Relaxed structures from a DFT study of these cases:
- a 2-atom W cluster on bare β-Mo2N(001)
- a single W adatom on bare β-Mo2N(001)
- a 3-atom W cluster on bare β-Mo2N(001)
- a 4-atom W cluster on bare β-Mo2N(001)
- a 5-atom W cluster on bare β-Mo2N(001)
- a 6-atom W cluster on bare β-Mo2N(001)

They can include metastable forms and reference structures, such as a clean host or a free molecule. Learned potentials proposed many of the starting structures, and made any amorphous part.

A slab (Mo64N32W4), relaxed in PBEsol with the first 48 atoms held:
100
Lattice="12.0144 0 0 0 12.0144 0 0 0 24.9" pbc="T T F"
Mo 3.004 0 2
Mo 9.011 0 2
Mo 0 3.004 2
Mo 6.007 3.004 2
Mo 3.004 6.007 2
Mo 9.011 6.007 2
Mo 0 9.011 2
Mo 6.007 9.011 2
N 4.505 1.502 2.11
N 10.513 1.502 2.11
N 1.502 4.505 2.11
N 7.509 4.505 2.11
N 4.505 7.509 2.11
N 10.513 7.509 2.11
N 1.502 10.513 2.11
N 7.509 10.513 2.11
Mo 0 0 2.221
Mo 6.007 0 2.221
Mo 3.004 3.004 2.221
Mo 9.011 3.004 2.221
Mo 0 6.007 2.221
Mo 6.007 6.007 2.221
Mo 3.004 9.011 2.221
Mo 9.011 9.011 2.221
Mo 1.502 1.502 3.975
Mo 7.509 1.502 3.975
Mo 4.505 4.505 3.975
Mo 10.513 4.505 3.975
Mo 1.502 7.509 3.975
Mo 7.509 7.509 3.975
Mo 4.505 10.513 3.975
Mo 10.513 10.513 3.975
N 3.004 0 4.085
N 9.011 0 4.085
N 0 3.004 4.085
N 6.007 3.004 4.085
N 3.004 6.007 4.085
N 9.011 6.007 4.085
N 0 9.011 4.085
N 6.007 9.011 4.085
Mo 4.505 1.502 4.196
Mo 10.513 1.502 4.196
Mo 1.502 4.505 4.196
Mo 7.509 4.505 4.196
Mo 4.505 7.509 4.196
Mo 10.513 7.509 4.196
Mo 1.502 10.513 4.196
Mo 7.509 10.513 4.196
Mo 9.05 2.964 5.873
N 1.504 1.5 6.045
N 10.514 10.512 6.044
N 7.509 1.498 6.074
N 4.498 4.502 6.061
N 10.516 4.505 6.074
Mo 5.941 6.074 6.098
N 1.493 7.519 6.053
N 7.513 7.516 6.06
Mo 2.977 9.037 6.14
N 4.496 10.522 6.054
Mo 0.024 11.991 6.122
Mo 6.005 0 6.167
Mo 5.916 2.905 6.236
Mo 3.007 3.019 6.168
Mo 0.002 6.009 6.163
Mo 9.111 6.099 6.239
Mo 8.994 9.009 6.164
Mo 2.98 -0.001 6.275
Mo 0.035 3.047 6.26
Mo 2.991 6.011 6.263
Mo 0.002 9.035 6.274
Mo 6.002 9.025 6.265
Mo 8.967 11.981 6.26
N 9.059 2.949 7.879
Mo 7.536 4.477 7.867
Mo 4.453 7.559 7.931
Mo 1.453 1.529 8.015
Mo 10.549 1.464 7.954
Mo 4.549 1.575 8.038
Mo 1.524 4.518 7.966
Mo 1.516 7.525 8.022
Mo 10.437 7.467 8.042
Mo 1.489 10.522 7.95
Mo 4.489 10.498 8.023
Mo 7.497 10.493 7.966
Mo 10.487 10.564 8.014
Mo 7.372 1.44 8.123
Mo 4.552 4.479 8.079
Mo 10.573 4.642 8.126
Mo 7.527 7.462 8.079
N 5.869 6.143 8.188
N 2.962 3.006 8.3
N 0.072 6.06 8.323
N 2.955 9.058 8.33
N 9.007 9.056 8.293
N 5.952 11.942 8.33
N 0.026 11.99 8.307
W 6.494 3.417 9.837
W 8.639 5.567 9.811
W 9.001 3.018 9.908
W 7.848 4.244 11.717

A slab (Mo64N32W4), relaxed in PBEsol with the first 48 atoms held:
100
Lattice="12.0144 0 0 0 12.0144 0 0 0 24.9" pbc="T T F"
Mo 3.004 0 2
Mo 9.011 0 2
Mo 0 3.004 2
Mo 6.007 3.004 2
Mo 3.004 6.007 2
Mo 9.011 6.007 2
Mo 0 9.011 2
Mo 6.007 9.011 2
N 4.505 1.502 2.11
N 10.513 1.502 2.11
N 1.502 4.505 2.11
N 7.509 4.505 2.11
N 4.505 7.509 2.11
N 10.513 7.509 2.11
N 1.502 10.513 2.11
N 7.509 10.513 2.11
Mo 0 0 2.221
Mo 6.007 0 2.221
Mo 3.004 3.004 2.221
Mo 9.011 3.004 2.221
Mo 0 6.007 2.221
Mo 6.007 6.007 2.221
Mo 3.004 9.011 2.221
Mo 9.011 9.011 2.221
Mo 1.502 1.502 3.975
Mo 7.509 1.502 3.975
Mo 4.505 4.505 3.975
Mo 10.513 4.505 3.975
Mo 1.502 7.509 3.975
Mo 7.509 7.509 3.975
Mo 4.505 10.513 3.975
Mo 10.513 10.513 3.975
N 3.004 0 4.085
N 9.011 0 4.085
N 0 3.004 4.085
N 6.007 3.004 4.085
N 3.004 6.007 4.085
N 9.011 6.007 4.085
N 0 9.011 4.085
N 6.007 9.011 4.085
Mo 4.505 1.502 4.196
Mo 10.513 1.502 4.196
Mo 1.502 4.505 4.196
Mo 7.509 4.505 4.196
Mo 4.505 7.509 4.196
Mo 10.513 7.509 4.196
Mo 1.502 10.513 4.196
Mo 7.509 10.513 4.196
N 4.503 4.511 6.044
N 1.509 7.493 6.04
N 7.5 7.52 6.046
N 4.51 10.492 6.032
Mo 6.003 0.013 6.14
N 1.52 1.493 6.087
N 7.513 1.484 6.055
Mo 3.019 3.001 6.141
Mo 8.97 3.044 6.083
N 10.512 4.505 6.054
Mo 5.963 6.047 6.127
Mo 11.993 6.013 6.148
Mo 3.019 8.975 6.093
Mo 9.014 9.008 6.143
N 10.544 10.506 6.058
Mo 5.987 3.007 6.238
Mo 8.994 6.028 6.241
Mo 11.992 8.968 6.243
Mo 0.115 11.913 6.177
Mo 3.045 11.998 6.231
Mo 0.114 3.113 6.267
Mo 3.007 6.012 6.267
Mo 5.974 8.981 6.251
Mo 8.914 11.904 6.268
Mo 10.61 1.414 7.759
Mo 4.538 1.521 7.944
Mo 7.415 4.589 7.942
Mo 4.473 7.53 7.944
Mo 1.486 4.49 8.038
Mo 4.55 4.519 8.015
Mo 1.476 7.545 8.011
Mo 7.486 7.465 8.015
Mo 10.483 7.492 7.966
Mo 4.51 10.497 7.999
Mo 7.485 10.508 8.033
Mo 7.416 1.446 8.078
Mo 1.671 1.527 8.111
Mo 10.581 4.559 8.086
Mo 10.471 10.373 8.078
Mo 1.581 10.55 8.064
N 8.812 3.18 8.155
N 3.107 3.049 8.29
N 0.015 6.086 8.302
N 5.934 6.078 8.332
N 8.951 8.915 8.289
N 3.002 8.996 8.282
N 5.917 11.981 8.306
N 1.576 11.895 9.404
W 9.125 0.068 9.493
W 11.798 2.861 9.526
W 11.726 0.286 9.704
W 9.355 2.495 9.945

A slab (Mo64N32W4), relaxed in r2SCAN+rVV10 with the first 48 atoms held:
100
Lattice="12.0144 0 0 0 12.0144 0 0 0 24.9" pbc="T T F"
Mo 3.004 0 2
Mo 9.011 0 2
Mo 0 3.004 2
Mo 6.007 3.004 2
Mo 3.004 6.007 2
Mo 9.011 6.007 2
Mo 0 9.011 2
Mo 6.007 9.011 2
N 4.505 1.502 2.11
N 10.513 1.502 2.11
N 1.502 4.505 2.11
N 7.509 4.505 2.11
N 4.505 7.509 2.11
N 10.513 7.509 2.11
N 1.502 10.513 2.11
N 7.509 10.513 2.11
Mo 0 0 2.221
Mo 6.007 0 2.221
Mo 3.004 3.004 2.221
Mo 9.011 3.004 2.221
Mo 0 6.007 2.221
Mo 6.007 6.007 2.221
Mo 3.004 9.011 2.221
Mo 9.011 9.011 2.221
Mo 1.502 1.502 3.975
Mo 7.509 1.502 3.975
Mo 4.505 4.505 3.975
Mo 10.513 4.505 3.975
Mo 1.502 7.509 3.975
Mo 7.509 7.509 3.975
Mo 4.505 10.513 3.975
Mo 10.513 10.513 3.975
N 3.004 0 4.085
N 9.011 0 4.085
N 0 3.004 4.085
N 6.007 3.004 4.085
N 3.004 6.007 4.085
N 9.011 6.007 4.085
N 0 9.011 4.085
N 6.007 9.011 4.085
Mo 4.505 1.502 4.196
Mo 10.513 1.502 4.196
Mo 1.502 4.505 4.196
Mo 7.509 4.505 4.196
Mo 4.505 7.509 4.196
Mo 10.513 7.509 4.196
Mo 1.502 10.513 4.196
Mo 7.509 10.513 4.196
Mo 2.964 3.043 6.04
Mo 6.047 11.974 6.04
N 1.498 1.501 6.064
N 7.51 1.5 6.065
N 4.504 4.507 6.065
N 10.504 4.508 6.065
N 1.496 7.515 6.065
N 7.512 7.5 6.065
N 4.504 10.51 6.064
N 10.519 10.507 6.065
Mo 12.006 0.021 6.17
Mo 9.018 2.984 6.17
Mo 5.987 6.014 6.17
Mo 11.994 6.028 6.152
Mo 3.024 9.002 6.17
Mo 9.032 8.99 6.151
Mo 12.009 3.012 6.29
Mo 6.122 3.119 6.263
Mo 2.995 6.012 6.29
Mo 9.05 6.047 6.299
Mo 6.016 9.005 6.29
Mo 11.974 8.97 6.301
Mo 2.889 11.9 6.261
Mo 9.016 12.006 6.29
Mo 4.505 1.501 7.908
Mo 10.513 1.501 7.982
Mo 1.48 4.529 7.979
Mo 7.505 4.501 8.032
Mo 10.567 4.493 8.047
Mo 1.515 7.457 8.047
Mo 4.505 7.509 7.982
Mo 10.513 7.509 7.98
Mo 7.496 7.563 8.047
Mo 1.507 10.518 8.033
Mo 7.532 10.49 7.979
Mo 10.46 10.526 8.047
Mo 1.468 1.39 8.112
Mo 7.544 1.616 8.112
Mo 4.619 4.54 8.112
Mo 4.393 10.479 8.111
N 2.928 3.078 8.176
N 6.082 11.939 8.175
N 9.092 3.042 8.353
N 11.987 6.035 8.362
N 6.045 6.088 8.353
N 2.966 8.931 8.352
N 9.038 8.984 8.362
N 11.934 11.976 8.352
W 3.129 0.125 9.783
W 5.884 2.88 9.784
W 5.54 0.467 10.103
W 3.471 2.536 10.103

A slab (Mo64N32W4), relaxed in RPBE with the first 48 atoms held:
100
Lattice="12.0144 0 0 0 12.0144 0 0 0 24.9" pbc="T T F"
Mo 3.004 0 2
Mo 9.011 0 2
Mo 0 3.004 2
Mo 6.007 3.004 2
Mo 3.004 6.007 2
Mo 9.011 6.007 2
Mo 0 9.011 2
Mo 6.007 9.011 2
N 4.505 1.502 2.11
N 10.513 1.502 2.11
N 1.502 4.505 2.11
N 7.509 4.505 2.11
N 4.505 7.509 2.11
N 10.513 7.509 2.11
N 1.502 10.513 2.11
N 7.509 10.513 2.11
Mo 0 0 2.221
Mo 6.007 0 2.221
Mo 3.004 3.004 2.221
Mo 9.011 3.004 2.221
Mo 0 6.007 2.221
Mo 6.007 6.007 2.221
Mo 3.004 9.011 2.221
Mo 9.011 9.011 2.221
Mo 1.502 1.502 3.975
Mo 7.509 1.502 3.975
Mo 4.505 4.505 3.975
Mo 10.513 4.505 3.975
Mo 1.502 7.509 3.975
Mo 7.509 7.509 3.975
Mo 4.505 10.513 3.975
Mo 10.513 10.513 3.975
N 3.004 0 4.085
N 9.011 0 4.085
N 0 3.004 4.085
N 6.007 3.004 4.085
N 3.004 6.007 4.085
N 9.011 6.007 4.085
N 0 9.011 4.085
N 6.007 9.011 4.085
Mo 4.505 1.502 4.196
Mo 10.513 1.502 4.196
Mo 1.502 4.505 4.196
Mo 7.509 4.505 4.196
Mo 4.505 7.509 4.196
Mo 10.513 7.509 4.196
Mo 1.502 10.513 4.196
Mo 7.509 10.513 4.196
N 1.501 1.506 6.11
N 7.51 1.498 6.11
N 4.501 4.506 6.11
N 10.505 4.504 6.12
N 1.503 7.516 6.12
N 7.508 7.501 6.12
N 4.51 10.512 6.109
N 10.52 10.514 6.12
Mo 2.981 3.026 6.158
Mo 12.002 6.02 6.229
Mo 9.024 8.998 6.229
Mo 6.03 11.992 6.158
Mo 0.002 0.027 6.253
Mo 9.009 2.977 6.253
Mo 12.005 3.007 6.349
Mo 6.09 3.087 6.303
Mo 3 6.016 6.349
Mo 5.98 6.005 6.253
Mo 9.035 6.031 6.344
Mo 3.031 9.012 6.253
Mo 6.011 9.002 6.349
Mo 11.991 8.987 6.344
Mo 2.92 11.931 6.303
Mo 9.02 12.011 6.349
Mo 4.505 1.502 8.05
Mo 10.512 1.502 8.082
Mo 1.471 4.536 8.072
Mo 7.499 4.496 8.114
Mo 10.549 4.51 8.125
Mo 1.498 7.472 8.125
Mo 4.505 7.509 8.081
Mo 7.513 7.545 8.125
Mo 10.513 7.509 8.065
Mo 1.511 10.522 8.114
Mo 7.54 10.481 8.072
Mo 10.476 10.509 8.125
Mo 1.503 1.395 8.192
Mo 7.508 1.609 8.192
Mo 4.613 4.505 8.192
Mo 4.398 10.514 8.192
N 2.922 3.086 8.348
N 6.089 11.933 8.348
N 9.083 3.042 8.466
N 11.985 6.037 8.486
N 6.046 6.079 8.466
N 2.965 8.939 8.465
N 9.04 8.981 8.485
N 11.943 11.976 8.465
W 3.098 0.094 10
W 5.913 2.909 10
W 5.521 0.486 10.287
W 3.49 2.518 10.287

A slab (Mo64N32W4, net moment 0.7 μB), relaxed in r2SCAN+rVV10 with the first 48 atoms held:
100
Lattice="12.0144 0 0 0 12.0144 0 0 0 24.9" pbc="T T F"
Mo 3.004 0 2
Mo 9.011 0 2
Mo 0 3.004 2
Mo 6.007 3.004 2
Mo 3.004 6.007 2
Mo 9.011 6.007 2
Mo 0 9.011 2
Mo 6.007 9.011 2
N 4.505 1.502 2.11
N 10.513 1.502 2.11
N 1.502 4.505 2.11
N 7.509 4.505 2.11
N 4.505 7.509 2.11
N 10.513 7.509 2.11
N 1.502 10.513 2.11
N 7.509 10.513 2.11
Mo 0 0 2.221
Mo 6.007 0 2.221
Mo 3.004 3.004 2.221
Mo 9.011 3.004 2.221
Mo 0 6.007 2.221
Mo 6.007 6.007 2.221
Mo 3.004 9.011 2.221
Mo 9.011 9.011 2.221
Mo 1.502 1.502 3.975
Mo 7.509 1.502 3.975
Mo 4.505 4.505 3.975
Mo 10.513 4.505 3.975
Mo 1.502 7.509 3.975
Mo 7.509 7.509 3.975
Mo 4.505 10.513 3.975
Mo 10.513 10.513 3.975
N 3.004 0 4.085
N 9.011 0 4.085
N 0 3.004 4.085
N 6.007 3.004 4.085
N 3.004 6.007 4.085
N 9.011 6.007 4.085
N 0 9.011 4.085
N 6.007 9.011 4.085
Mo 4.505 1.502 4.196
Mo 10.513 1.502 4.196
Mo 1.502 4.505 4.196
Mo 7.509 4.505 4.196
Mo 4.505 7.509 4.196
Mo 10.513 7.509 4.196
Mo 1.502 10.513 4.196
Mo 7.509 10.513 4.196
Mo 9.051 2.963 5.87
N 1.504 1.495 6.059
N 7.511 1.501 6.088
N 4.498 4.501 6.075
N 10.511 4.5 6.089
Mo 5.935 6.08 6.091
N 1.49 7.516 6.067
N 7.512 7.513 6.075
N 4.495 10.523 6.068
N 10.514 10.508 6.058
Mo 0.032 11.982 6.139
Mo 6.008 0.001 6.18
Mo 3.005 3.022 6.184
Mo 0 6.006 6.176
Mo 2.975 9.04 6.157
Mo 8.992 9.008 6.18
Mo 5.906 2.894 6.272
Mo 0.042 3.045 6.291
Mo 2.985 6.01 6.293
Mo 9.121 6.107 6.276
Mo 0.007 9.037 6.306
Mo 6.001 9.029 6.293
Mo 2.978 12.008 6.308
Mo 8.966 11.974 6.291
N 9.056 2.951 7.893
Mo 7.532 4.479 7.911
Mo 4.457 7.557 7.946
Mo 1.455 1.534 8.044
Mo 10.548 1.463 7.975
Mo 1.525 4.516 7.989
Mo 1.491 10.523 7.974
Mo 7.5 10.493 7.988
Mo 10.483 10.566 8.043
Mo 4.555 1.579 8.072
Mo 4.552 4.468 8.111
Mo 1.522 7.523 8.051
Mo 7.539 7.462 8.111
Mo 10.436 7.464 8.073
Mo 4.491 10.492 8.052
Mo 7.371 1.428 8.153
Mo 10.588 4.643 8.155
N 5.871 6.141 8.185
N 2.959 3.006 8.343
N 9.008 9.059 8.336
N 0.03 11.987 8.347
N 0.082 6.065 8.367
N 2.956 9.057 8.377
N 5.948 11.931 8.372
W 9.007 3.018 9.941
W 6.503 3.403 9.886
W 8.64 5.55 9.863
W 7.861 4.219 11.776

A slab (Mo64N32W4), relaxed in RPBE with the first 48 atoms held:
100
Lattice="12.0144 0 0 0 12.0144 0 0 0 24.9" pbc="T T F"
Mo 3.004 0 2
Mo 9.011 0 2
Mo 0 3.004 2
Mo 6.007 3.004 2
Mo 3.004 6.007 2
Mo 9.011 6.007 2
Mo 0 9.011 2
Mo 6.007 9.011 2
N 4.505 1.502 2.11
N 10.513 1.502 2.11
N 1.502 4.505 2.11
N 7.509 4.505 2.11
N 4.505 7.509 2.11
N 10.513 7.509 2.11
N 1.502 10.513 2.11
N 7.509 10.513 2.11
Mo 0 0 2.221
Mo 6.007 0 2.221
Mo 3.004 3.004 2.221
Mo 9.011 3.004 2.221
Mo 0 6.007 2.221
Mo 6.007 6.007 2.221
Mo 3.004 9.011 2.221
Mo 9.011 9.011 2.221
Mo 1.502 1.502 3.975
Mo 7.509 1.502 3.975
Mo 4.505 4.505 3.975
Mo 10.513 4.505 3.975
Mo 1.502 7.509 3.975
Mo 7.509 7.509 3.975
Mo 4.505 10.513 3.975
Mo 10.513 10.513 3.975
N 3.004 0 4.085
N 9.011 0 4.085
N 0 3.004 4.085
N 6.007 3.004 4.085
N 3.004 6.007 4.085
N 9.011 6.007 4.085
N 0 9.011 4.085
N 6.007 9.011 4.085
Mo 4.505 1.502 4.196
Mo 10.513 1.502 4.196
Mo 1.502 4.505 4.196
Mo 7.509 4.505 4.196
Mo 4.505 7.509 4.196
Mo 10.513 7.509 4.196
Mo 1.502 10.513 4.196
Mo 7.509 10.513 4.196
Mo 9.043 2.971 5.967
N 1.505 1.504 6.111
N 7.509 1.502 6.133
N 4.497 4.505 6.124
N 10.512 4.505 6.133
N 1.491 7.516 6.121
N 7.509 7.517 6.123
N 4.498 10.523 6.122
N 10.51 10.51 6.111
Mo 5.951 6.064 6.175
Mo 2.98 9.034 6.228
Mo 0.02 11.994 6.202
Mo 6.009 0.005 6.259
Mo 5.925 2.92 6.317
Mo 0.026 3.037 6.344
Mo 3.01 3.025 6.266
Mo 2.987 6.012 6.349
Mo 12.01 6.005 6.257
Mo 9.095 6.089 6.319
Mo 8.99 9.005 6.264
Mo 8.976 11.989 6.345
Mo 0.003 9.034 6.355
Mo 6.003 9.028 6.35
Mo 2.981 12.011 6.356
N 9.054 2.957 8.018
Mo 4.458 7.556 8.045
Mo 1.458 1.52 8.119
Mo 10.547 1.466 8.076
Mo 4.549 1.567 8.147
Mo 1.518 4.516 8.082
Mo 7.518 4.496 8.063
Mo 1.518 7.529 8.129
Mo 1.491 10.524 8.066
Mo 4.486 10.496 8.129
Mo 7.499 10.497 8.082
Mo 10.496 10.556 8.118
Mo 7.366 1.453 8.231
Mo 4.538 4.46 8.189
Mo 10.564 4.648 8.232
Mo 7.553 7.477 8.189
Mo 10.446 7.464 8.15
N 5.883 6.131 8.294
N 2.955 2.999 8.459
N 0.078 6.064 8.478
N 2.958 9.057 8.494
N 9.015 9.06 8.456
N 5.95 11.937 8.481
N 0.028 11.987 8.469
W 9.019 3.008 10.096
W 6.493 3.393 10.069
W 8.636 5.538 10.059
W 7.882 4.16 11.992

A slab (Mo64N32W5), relaxed in PBEsol with the first 48 atoms held:
101
Lattice="12.0144 0 0 0 12.0144 0 0 0 24.9" pbc="T T F"
Mo 3.004 0 2
Mo 9.011 0 2
Mo 0 3.004 2
Mo 6.007 3.004 2
Mo 3.004 6.007 2
Mo 9.011 6.007 2
Mo 0 9.011 2
Mo 6.007 9.011 2
N 4.505 1.502 2.11
N 10.513 1.502 2.11
N 1.502 4.505 2.11
N 7.509 4.505 2.11
N 4.505 7.509 2.11
N 10.513 7.509 2.11
N 1.502 10.513 2.11
N 7.509 10.513 2.11
Mo 0 0 2.221
Mo 6.007 0 2.221
Mo 3.004 3.004 2.221
Mo 9.011 3.004 2.221
Mo 0 6.007 2.221
Mo 6.007 6.007 2.221
Mo 3.004 9.011 2.221
Mo 9.011 9.011 2.221
Mo 1.502 1.502 3.975
Mo 7.509 1.502 3.975
Mo 4.505 4.505 3.975
Mo 10.513 4.505 3.975
Mo 1.502 7.509 3.975
Mo 7.509 7.509 3.975
Mo 4.505 10.513 3.975
Mo 10.513 10.513 3.975
N 3.004 0 4.085
N 9.011 0 4.085
N 0 3.004 4.085
N 6.007 3.004 4.085
N 3.004 6.007 4.085
N 9.011 6.007 4.085
N 0 9.011 4.085
N 6.007 9.011 4.085
Mo 4.505 1.502 4.196
Mo 10.513 1.502 4.196
Mo 1.502 4.505 4.196
Mo 7.509 4.505 4.196
Mo 4.505 7.509 4.196
Mo 10.513 7.509 4.196
Mo 1.502 10.513 4.196
Mo 7.509 10.513 4.196
Mo 5.973 0.032 5.906
N 7.518 1.518 6.04
N 4.502 4.509 6.044
N 10.52 4.504 6.048
N 1.497 7.505 6.041
N 1.499 1.507 6.064
Mo 2.946 3.039 6.104
Mo 0.018 5.987 6.135
N 7.522 7.508 6.052
Mo 2.981 9.003 6.106
Mo 9.068 8.963 6.113
N 4.515 10.505 6.058
N 10.515 10.523 6.059
Mo 0.014 0.003 6.169
Mo 9.134 0.115 6.213
Mo 9.009 3.012 6.165
Mo 6.085 3.087 6.219
Mo 6.041 6 6.16
Mo 5.919 8.905 6.248
Mo 2.972 11.98 6.218
Mo 0.031 3.028 6.263
Mo 2.971 5.965 6.253
Mo 9.019 5.998 6.263
Mo 11.998 8.995 6.252
N 6.094 0.091 7.94
Mo 7.563 10.538 7.863
Mo 10.511 1.479 8.046
Mo 1.501 4.5 7.963
Mo 4.521 4.482 8.013
Mo 7.505 4.491 7.975
Mo 10.524 4.528 8.018
Mo 1.432 7.485 8.011
Mo 4.495 7.475 8.015
Mo 10.557 7.478 7.968
Mo 1.494 10.543 8.04
Mo 1.621 1.429 8.08
Mo 4.461 1.434 8.108
Mo 7.633 1.549 8.076
Mo 7.415 7.5 8.082
Mo 4.268 10.404 8.117
Mo 10.484 10.597 8.097
N 2.983 3.072 8.246
N 2.894 8.893 8.245
N 0.027 0.034 8.301
N 9.066 3.096 8.33
N 5.998 5.931 8.314
N 0.009 5.971 8.33
N 9.108 8.909 8.274
W 6.007 9.164 9.608
W 8.794 11.94 9.748
W 3.492 0.07 9.787
W 6.159 11.65 9.892
W 8.411 9.548 10.106

A slab (Mo64N32W5), relaxed in PBEsol with the first 48 atoms held:
101
Lattice="12.0144 0 0 0 12.0144 0 0 0 24.9" pbc="T T F"
Mo 3.004 0 2
Mo 9.011 0 2
Mo 0 3.004 2
Mo 6.007 3.004 2
Mo 3.004 6.007 2
Mo 9.011 6.007 2
Mo 0 9.011 2
Mo 6.007 9.011 2
N 4.505 1.502 2.11
N 10.513 1.502 2.11
N 1.502 4.505 2.11
N 7.509 4.505 2.11
N 4.505 7.509 2.11
N 10.513 7.509 2.11
N 1.502 10.513 2.11
N 7.509 10.513 2.11
Mo 0 0 2.221
Mo 6.007 0 2.221
Mo 3.004 3.004 2.221
Mo 9.011 3.004 2.221
Mo 0 6.007 2.221
Mo 6.007 6.007 2.221
Mo 3.004 9.011 2.221
Mo 9.011 9.011 2.221
Mo 1.502 1.502 3.975
Mo 7.509 1.502 3.975
Mo 4.505 4.505 3.975
Mo 10.513 4.505 3.975
Mo 1.502 7.509 3.975
Mo 7.509 7.509 3.975
Mo 4.505 10.513 3.975
Mo 10.513 10.513 3.975
N 3.004 0 4.085
N 9.011 0 4.085
N 0 3.004 4.085
N 6.007 3.004 4.085
N 3.004 6.007 4.085
N 9.011 6.007 4.085
N 0 9.011 4.085
N 6.007 9.011 4.085
Mo 4.505 1.502 4.196
Mo 10.513 1.502 4.196
Mo 1.502 4.505 4.196
Mo 7.509 4.505 4.196
Mo 4.505 7.509 4.196
Mo 10.513 7.509 4.196
Mo 1.502 10.513 4.196
Mo 7.509 10.513 4.196
Mo 3.037 2.97 5.894
N 7.513 1.499 6.043
N 4.524 4.514 6.04
N 7.508 7.517 6.047
N 10.508 10.507 6.04
N 1.495 1.514 6.063
N 10.51 4.519 6.053
Mo 11.971 6.059 6.102
N 1.514 7.514 6.058
Mo 8.993 9.025 6.127
N 4.511 10.511 6.064
Mo 6.038 11.96 6.093
Mo 12.007 11.988 6.104
Mo 9.004 3.037 6.16
Mo 6.093 3.083 6.219
Mo 6.014 6.006 6.166
Mo 3.118 6.132 6.212
Mo 3.009 9.027 6.171
Mo 2.972 11.989 6.219
Mo 11.909 2.914 6.257
Mo 9.005 6.019 6.266
Mo 6.031 9.042 6.265
Mo 11.995 8.991 6.256
Mo 8.965 11.978 6.255
N 3.102 3.103 7.93
Mo 1.533 4.558 7.855
Mo 7.483 1.518 8.009
Mo 10.476 1.492 8.011
Mo 7.49 4.501 7.973
Mo 4.48 7.509 8.04
Mo 7.53 7.522 8.013
Mo 10.485 7.552 7.96
Mo 10.486 10.438 8.008
Mo 1.528 10.492 8.029
Mo 7.504 10.516 7.956
Mo 1.379 1.247 8.118
Mo 4.431 1.461 8.101
Mo 10.497 4.408 8.08
Mo 4.555 4.635 8.075
Mo 1.588 7.478 8.095
Mo 4.432 10.633 8.077
N 11.89 11.897 8.247
N 6.073 11.994 8.237
N 8.931 2.993 8.317
N 6.1 6.068 8.334
N 11.91 6.104 8.261
N 3.036 9.038 8.305
N 8.971 9.021 8.328
W 0.156 3.002 9.595
W 2.928 5.788 9.747
W 3.076 0.505 9.789
W 2.64 3.157 9.885
W 0.539 5.406 10.093

A slab (Mo64N32W5), relaxed in PBEsol with the first 48 atoms held:
101
Lattice="12.0144 0 0 0 12.0144 0 0 0 24.9" pbc="T T F"
Mo 3.004 0 2
Mo 9.011 0 2
Mo 0 3.004 2
Mo 6.007 3.004 2
Mo 3.004 6.007 2
Mo 9.011 6.007 2
Mo 0 9.011 2
Mo 6.007 9.011 2
N 4.505 1.502 2.11
N 10.513 1.502 2.11
N 1.502 4.505 2.11
N 7.509 4.505 2.11
N 4.505 7.509 2.11
N 10.513 7.509 2.11
N 1.502 10.513 2.11
N 7.509 10.513 2.11
Mo 0 0 2.221
Mo 6.007 0 2.221
Mo 3.004 3.004 2.221
Mo 9.011 3.004 2.221
Mo 0 6.007 2.221
Mo 6.007 6.007 2.221
Mo 3.004 9.011 2.221
Mo 9.011 9.011 2.221
Mo 1.502 1.502 3.975
Mo 7.509 1.502 3.975
Mo 4.505 4.505 3.975
Mo 10.513 4.505 3.975
Mo 1.502 7.509 3.975
Mo 7.509 7.509 3.975
Mo 4.505 10.513 3.975
Mo 10.513 10.513 3.975
N 3.004 0 4.085
N 9.011 0 4.085
N 0 3.004 4.085
N 6.007 3.004 4.085
N 3.004 6.007 4.085
N 9.011 6.007 4.085
N 0 9.011 4.085
N 6.007 9.011 4.085
Mo 4.505 1.502 4.196
Mo 10.513 1.502 4.196
Mo 1.502 4.505 4.196
Mo 7.509 4.505 4.196
Mo 4.505 7.509 4.196
Mo 10.513 7.509 4.196
Mo 1.502 10.513 4.196
Mo 7.509 10.513 4.196
N 1.508 1.497 6.048
N 7.503 1.507 6.048
N 4.511 4.499 6.048
Mo 0.044 5.964 5.986
Mo 8.968 9.054 5.988
N 4.5 10.519 6.048
Mo 5.988 0.019 6.134
Mo 12.007 0.008 6.147
Mo 3.023 2.984 6.134
Mo 9.018 2.996 6.148
N 10.508 4.5 6.057
Mo 6 6.015 6.148
N 1.507 7.513 6.057
N 7.504 7.505 6.057
Mo 3.012 9.003 6.147
N 10.517 10.518 6.057
Mo 8.908 5.904 6.24
Mo 0.104 9.115 6.243
Mo 3.038 0.035 6.272
Mo 9.019 0.011 6.255
Mo 5.973 2.97 6.272
Mo 12.005 2.993 6.255
Mo 3.015 6.016 6.255
Mo 5.996 9.002 6.255
Mo 10.51 7.506 7.907
Mo 7.521 1.448 8.018
Mo 4.505 1.502 7.956
Mo 10.513 1.503 7.958
Mo 1.489 1.557 8.018
Mo 1.532 4.475 7.958
Mo 4.452 4.518 8.018
Mo 7.538 4.535 8.038
N 0.059 5.946 8.02
Mo 4.507 7.509 7.959
N 8.949 9.071 8.022
Mo 1.475 10.486 8.04
Mo 4.56 10.5 8.018
Mo 7.478 10.543 7.958
Mo 10.407 4.443 8.094
Mo 7.447 7.403 8.094
Mo 1.569 7.613 8.094
Mo 10.616 10.579 8.094
N 5.982 0.025 8.322
N 0.038 0.08 8.303
N 8.972 2.925 8.304
N 3.029 2.979 8.322
N 5.929 5.969 8.304
N 3.083 9.049 8.303
W 11.814 8.81 9.749
W 9.223 6.219 9.762
W 11.774 6.253 10.005
W 9.259 8.769 10.006
W 10.532 7.526 11.678
